Relaxed structures: I4/mmm Mn2Au(001) on Pa-3 MgSe2(100)

4 cells of Mn2Au(001) on 1 of MgSe2(100), with [100] along [010]; the film is strained by −2.6% and −2.6% in the plane and +2.9% along its normal. The learned potential PET-MAD placed the film on the substrate, for up to three pairs of terminations. DFT then relaxed up to 6 Å on each side of the interface, with the rest of the substrate held and the rest of the film rigid, and the same atoms of each slab alone.

The interface (12 Au, 12 Mg, 24 Mn and 24 Se atoms), relaxed in r2SCAN+rVV10:
72
Lattice="6.4411 0 0 0 6.4411 0 0 0 44.8" pbc="T T F"
Se 3.928 4.031 7.048
Se 5.731 0.814 7.052
Mg 3.337 0.027 7.978
Mg 6.322 3.251 7.979
Se 2.534 2.607 8.369
Se 0.686 5.831 8.372
Se 5.732 2.509 10.403
Se 3.929 5.727 10.404
Mg 3.185 3.2 10.995
Mg 0.034 6.424 10.998
Se 2.534 0.686 11.723
Se 0.686 3.907 11.723
Se 5.755 0.686 13.571
Se 3.907 3.907 13.571
Mg 3.22 0 14.258
Mg 0 3.22 14.258
Se 2.534 2.534 14.944
Se 0.686 5.755 14.944
Se 5.755 2.534 16.792
Se 3.907 5.755 16.792
Mg 0 0 17.478
Mg 3.22 3.22 17.478
Se 2.534 0.686 18.164
Se 0.686 3.907 18.164
Se 5.464 0.509 20.115
Se 4.193 3.73 20.114
Mg 0.135 2.883 20.466
Mg 3.08 6.104 20.467
Se 1.85 1.478 21.97
Se 1.363 4.698 21.97
Mg 6.163 0.107 22.54
Mg 3.492 3.327 22.538
Se 4.868 1.715 24.181
Se 4.783 4.936 24.18
Se 1.598 0.044 25.235
Se 1.611 3.265 25.235
Mn 3.372 1.645 26.168
Mn 6.3 1.672 26.189
Mn 3.35 4.892 26.189
Mn 6.278 4.865 26.168
Mn 4.829 0.045 27.636
Mn 4.82 3.266 27.636
Mn 1.598 0.044 27.699
Mn 1.611 3.264 27.699
Au 3.232 1.649 29.105
Au 6.418 1.657 29.107
Au 3.231 4.878 29.107
Au 6.417 4.87 29.105
Mn 1.602 0.042 30.57
Mn 4.827 0.042 30.593
Mn 1.606 3.263 30.57
Mn 4.823 3.263 30.593
Mn 3.214 1.653 31.942
Mn 6.435 1.653 31.942
Mn 3.214 4.873 31.942
Mn 6.435 4.873 31.942
Au 1.604 0.042 33.409
Au 4.825 0.042 33.409
Au 1.604 3.263 33.409
Au 4.825 3.263 33.409
Mn 3.214 1.653 34.876
Mn 6.435 1.653 34.876
Mn 3.214 4.873 34.876
Mn 6.435 4.873 34.876
Mn 1.604 0.042 36.289
Mn 4.825 0.042 36.289
Mn 1.604 3.263 36.289
Mn 4.825 3.263 36.289
Au 3.214 1.653 37.756
Au 6.435 1.653 37.756
Au 3.214 4.873 37.756
Au 6.435 4.873 37.756

The strained slab of I4/mmm Mn2Au(001) alone (12 Au and 24 Mn atoms), relaxed in r2SCAN+rVV10:
36
Lattice="6.4411 0 0 0 6.4411 0 0 0 25.6" pbc="T T F"
Mn 3.215 1.649 7.028
Mn 6.436 1.649 7.028
Mn 3.215 4.87 7.028
Mn 6.436 4.87 7.028
Mn 1.605 0.039 8.398
Mn 4.825 0.039 8.398
Mn 1.605 3.26 8.398
Mn 4.825 3.26 8.398
Au 3.215 1.649 9.913
Au 6.436 1.649 9.913
Au 3.215 4.87 9.913
Au 6.436 4.87 9.913
Mn 1.605 0.039 11.39
Mn 4.825 0.039 11.39
Mn 1.605 3.259 11.39
Mn 4.825 3.259 11.39
Mn 3.215 1.649 12.774
Mn 6.436 1.649 12.774
Mn 3.215 4.87 12.774
Mn 6.436 4.87 12.774
Au 1.605 0.039 14.24
Au 4.825 0.039 14.24
Au 1.605 3.259 14.24
Au 4.825 3.259 14.24
Mn 3.215 1.649 15.707
Mn 6.436 1.649 15.707
Mn 3.215 4.87 15.707
Mn 6.436 4.87 15.707
Mn 1.605 0.039 17.12
Mn 4.825 0.039 17.12
Mn 1.605 3.259 17.12
Mn 4.825 3.259 17.12
Au 3.215 1.649 18.587
Au 6.436 1.649 18.587
Au 3.215 4.87 18.587
Au 6.436 4.87 18.587
